Relaxed structures: Fm-3m Ag(100) on I-43m Ca4Al6O13(100)

9 cells of Ag(100) on 1 of Ca4Al6O13(100), with [01-1] along [001]; the film is strained by +1.4% and +1.4% in the plane and −2.0% along its normal. The learned potential PET-MAD placed the film on the substrate, for up to three pairs of terminations. DFT then relaxed up to 6 Å on each side of the interface, with the rest of the substrate held and the rest of the film rigid, and the same atoms of each slab alone.

The interface (Ag54Al30Ca20O65), relaxed in r2SCAN+rVV10:
169
Lattice="8.7841 0 0 0 8.7841 0 0 0 48" pbc="T T F"
O 0.798 2.04 7.093
Ca 3.032 1.887 7.169
Al 0.293 3.564 7.663
O 1.289 4.854 8.095
O 4.991 1.2 8.189
Ca 7.353 1.173 8.292
O 7.483 3.464 8.252
O 5.714 5.687 8.751
O 3.197 3.094 8.917
Al 2.229 4.425 9.498
Al 6.621 4.373 9.472
Al 4.478 2.107 9.609
Al 4.611 6.43 9.765
O 8.444 0.33 9.94
O 5.654 3.172 10.349
O 3.149 5.717 10.266
O 7.582 5.138 10.73
O 3.624 1.178 10.83
O 1.282 3.696 10.794
Ca 1.317 1.418 10.939
O 5.221 7.58 10.853
Ca 7.533 7.421 10.959
Al 0.001 4.402 11.753
Al 4.389 8.777 11.844
Ca 5.776 3.036 12.612
Ca 2.992 5.713 12.616
O 0.766 5.644 12.73
O 5.582 0.815 12.815
O 8.02 3.184 12.753
O 3.183 7.943 12.799
O 1.229 1.229 13.201
O 7.555 7.555 13.201
Al 2.196 0 13.988
Al 6.588 0 13.988
Al 0 2.196 13.988
O 4.392 4.392 13.988
Al 0 6.588 13.988
O 7.555 1.229 14.775
O 1.229 7.555 14.775
O 3.163 0.787 15.217
O 0.787 3.163 15.217
O 7.997 5.621 15.217
O 5.621 7.997 15.217
Ca 3.043 3.043 15.337
Ca 5.742 5.742 15.337
Al 4.392 0 16.184
Al 0 4.392 16.184
Ca 7.434 1.349 17.03
Ca 1.349 7.434 17.03
O 5.179 1.229 17.151
O 7.555 3.605 17.151
O 1.229 5.179 17.151
O 3.605 7.555 17.151
O 3.163 3.163 17.593
O 5.621 5.621 17.593
O 0 0 18.38
Al 4.392 2.196 18.38
Al 2.196 4.392 18.38
Al 6.588 4.392 18.38
Al 4.392 6.588 18.38
O 5.621 3.163 19.167
O 3.163 5.621 19.167
O 3.605 1.229 19.609
O 1.229 3.605 19.609
O 7.555 5.179 19.609
O 5.179 7.555 19.609
Ca 1.349 1.349 19.73
Ca 7.434 7.434 19.73
Al 4.392 0 20.576
Al 0 4.392 20.576
Ca 5.742 3.043 21.422
Ca 3.043 5.742 21.422
O 5.621 0.787 21.543
O 7.997 3.163 21.543
O 0.787 5.621 21.543
O 3.163 7.997 21.543
O 1.229 1.229 21.985
O 7.555 7.555 21.985
Al 2.196 0 22.772
Al 6.588 0 22.772
Al 0 2.196 22.772
O 4.392 4.392 22.772
Al 0 6.588 22.772
O 7.555 1.229 23.559
O 1.229 7.555 23.559
O 3.194 0.782 24.01
O 5.575 7.903 23.954
Ca 3.013 3.044 24.12
O 0.731 3.139 24.051
O 8.049 5.728 24.076
Ca 5.805 5.645 24.277
Al 0.005 4.432 24.982
Al 4.354 8.655 24.974
Ca 7.383 1.605 25.697
O 7.361 3.854 25.792
Ca 1.027 7.372 25.784
O 1.31 5.111 25.916
O 3.429 7.487 25.958
O 5.213 0.894 26.103
O 3.374 3.194 26.343
O 5.544 5.679 26.651
O 8.572 0.143 26.946
Al 4.057 6.375 27.1
Al 4.384 2.032 27.219
Al 2.211 4.258 27.17
Al 6.511 4.322 27.278
O 5.881 2.756 27.756
O 1.166 3.242 28.071
O 3.018 5.509 28.107
Ca 6.731 0.529 28.373
Ca 1.367 1.009 28.361
O 3.611 1.115 28.475
O 7.541 4.797 28.593
Al 8.605 3.545 29.116
O 8.146 1.871 29.365
Ag 3.754 2.009 30.72
Ag 3.733 5.004 30.779
Ag 6.667 5.034 30.866
Ag 3.768 7.9 30.869
Ag 6.605 2.044 31.086
Ag 0.861 4.986 31.091
Ag 0.819 7.877 31.062
Ag 6.658 7.876 31.081
Ag 0.885 2.045 31.229
Ag 2.356 0.554 32.95
Ag 5.172 0.601 32.943
Ag 2.396 3.522 32.934
Ag 5.174 3.538 32.856
Ag 2.351 6.445 32.949
Ag 5.18 6.388 32.901
Ag 8.121 0.558 33.023
Ag 8.092 3.56 32.972
Ag 8.126 6.425 32.999
Ag 0.84 2.061 34.92
Ag 6.66 2.065 34.945
Ag 0.847 4.967 34.946
Ag 3.764 2.055 34.971
Ag 3.768 4.966 34.972
Ag 6.652 4.972 34.959
Ag 0.846 7.899 34.965
Ag 3.769 7.9 34.957
Ag 6.65 7.893 34.958
Ag 2.291 0.583 36.984
Ag 5.219 0.583 36.984
Ag 8.147 0.583 36.984
Ag 2.291 3.511 36.984
Ag 5.219 3.511 36.984
Ag 8.147 3.511 36.984
Ag 2.291 6.439 36.984
Ag 5.219 6.439 36.984
Ag 8.147 6.439 36.984
Ag 0.824 2.045 38.995
Ag 3.752 2.045 38.995
Ag 6.68 2.045 38.995
Ag 0.824 4.973 38.995
Ag 3.752 4.973 38.995
Ag 6.68 4.973 38.995
Ag 0.824 7.901 38.995
Ag 3.752 7.901 38.995
Ag 6.68 7.901 38.995
Ag 2.287 0.583 40.958
Ag 5.215 0.583 40.958
Ag 8.143 0.583 40.958
Ag 2.287 3.511 40.958
Ag 5.215 3.511 40.958
Ag 8.143 3.511 40.958
Ag 2.287 6.439 40.958
Ag 5.215 6.439 40.958
Ag 8.143 6.439 40.958

The strained slab of Fm-3m Ag(100) alone (Ag54), relaxed in r2SCAN+rVV10:
54
Lattice="8.7841 0 0 0 8.7841 0 0 0 23.04" pbc="T T F"
Ag 0.833 2.05 6.536
Ag 3.761 2.05 6.536
Ag 6.689 2.05 6.536
Ag 0.833 4.978 6.536
Ag 3.761 4.978 6.536
Ag 6.689 4.978 6.536
Ag 0.833 7.906 6.536
Ag 3.761 7.906 6.536
Ag 6.689 7.906 6.536
Ag 2.297 0.586 8.488
Ag 5.225 0.586 8.488
Ag 8.153 0.586 8.488
Ag 2.297 3.514 8.488
Ag 5.225 3.514 8.488
Ag 8.153 3.514 8.488
Ag 2.297 6.442 8.488
Ag 5.225 6.442 8.488
Ag 8.153 6.442 8.488
Ag 0.833 2.049 10.492
Ag 3.761 2.049 10.492
Ag 6.689 2.049 10.492
Ag 0.833 4.977 10.492
Ag 3.761 4.977 10.492
Ag 6.689 4.977 10.492
Ag 0.833 7.905 10.492
Ag 3.761 7.905 10.492
Ag 6.689 7.905 10.492
Ag 2.299 0.585 12.521
Ag 5.227 0.585 12.521
Ag 8.155 0.585 12.521
Ag 2.299 3.513 12.521
Ag 5.227 3.513 12.521
Ag 8.155 3.513 12.521
Ag 2.299 6.441 12.521
Ag 5.227 6.441 12.521
Ag 8.155 6.441 12.521
Ag 0.832 2.047 14.531
Ag 3.76 2.047 14.531
Ag 6.688 2.047 14.531
Ag 0.832 4.975 14.531
Ag 3.76 4.975 14.531
Ag 6.688 4.975 14.531
Ag 0.832 7.903 14.531
Ag 3.76 7.903 14.531
Ag 6.688 7.903 14.531
Ag 2.295 0.585 16.495
Ag 5.223 0.585 16.495
Ag 8.151 0.585 16.495
Ag 2.295 3.513 16.495
Ag 5.223 3.513 16.495
Ag 8.151 3.513 16.495
Ag 2.295 6.441 16.495
Ag 5.223 6.441 16.495
Ag 8.151 6.441 16.495
